Relaxed surfaces of Ag2HgGeTe4 (I-4)

Miller indices refer to the conventional cell with roughly a = 6.5 Å, c = 12.8 Å. A slab's termination, or an adsorbate's site, needn't be the most stable one. Unless it was free, the lattice is the bulk crystal's, which may come from another functional.

A (100) slab (8 Ag, 4 Ge, 4 Hg and 16 Te atoms), relaxed in r2SCAN+rVV10:
32
Lattice="6.3205 0 0 0 12.2636 0 0 0 26.932" pbc="T T F"
Te 1.271 4.574 6.82
Te 5.246 1.42 6.907
Hg 3.218 1.214 8.537
Ge 0.023 3.165 8.477
Ag 2.893 5.461 8.676
Ag 0.012 9.396 10.018
Te 4.843 4.491 10.184
Te 4.131 10.798 10.199
Te 1.294 1.674 10.287
Te 1.893 7.589 10.26
Ag 6.205 11.903 11.596
Ag 3.203 2.988 11.843
Hg 0.081 6.175 11.867
Ge 3.167 9.134 11.961
Te 4.883 1.441 13.42
Te 1.528 10.615 13.365
Te 4.598 7.573 13.512
Te 1.632 4.483 13.567
Ge 6.314 3.003 14.971
Hg 3.079 0.043 15.065
Ag 6.277 9.12 15.089
Ag 3.276 5.771 15.336
Te 1.866 7.806 16.645
Te 1.267 1.458 16.672
Te 5.349 4.667 16.733
Te 4.638 10.623 16.748
Ag 3.148 3.264 16.914
Ag 0.267 11.593 18.256
Hg 6.263 7.346 18.395
Ge 3.137 9.297 18.455
Te 4.235 7.551 20.025
Te 1.889 10.706 20.112

A (100) slab (12 Ag, 6 Ge, 6 Hg and 24 Te atoms), relaxed in r2SCAN+rVV10 with the first 16 atoms held:
48
Lattice="6.3205 0 0 0 12.2636 0 0 0 33.2525" pbc="T T F"
Te 4.845 1.6 13.521
Te 1.526 4.531 13.571
Hg 3.16 0 15.046
Ge 0 3.066 15.046
Ag 3.16 6.132 15.046
Ag 0 9.198 15.046
Te 4.795 4.531 16.521
Te 1.475 1.6 16.572
Te 1.685 7.732 16.681
Te 4.686 10.663 16.731
Ag 0 0 18.206
Ag 3.16 3.066 18.206
Hg 0 6.132 18.206
Ge 3.16 9.198 18.206
Te 4.635 7.732 19.732
Te 1.635 10.663 19.682
Te 1.144 4.709 6.818
Te 5.175 1.524 6.868
Hg 3.14 1.287 8.489
Ge 6.265 3.245 8.468
Ag 2.848 5.519 8.629
Ag 0.049 9.578 10.038
Te 4.75 4.538 10.185
Te 1.889 7.707 10.187
Te 4.135 10.934 10.173
Te 1.23 1.738 10.258
Hg 0.109 6.198 11.734
Ag 6.112 12.055 11.716
Ag 3.121 3.031 11.855
Ge 3.164 9.241 11.89
Te 1.543 10.703 13.335
Te 4.683 7.719 13.372
Te 4.798 1.587 19.88
Te 1.617 4.571 19.917
Ge 6.316 3.109 21.362
Ag 0.04 9.163 21.398
Hg 3.051 0.066 21.518
Ag 3.369 5.923 21.536
Te 1.93 7.87 22.994
Te 1.271 1.575 23.066
Te 5.346 4.802 23.08
Te 4.731 10.67 23.068
Ag 3.111 3.446 23.214
Ag 0.312 11.651 24.623
Hg 0.02 7.419 24.764
Ge 3.215 9.376 24.785
Te 4.306 7.656 26.384
Te 2.016 10.841 26.434
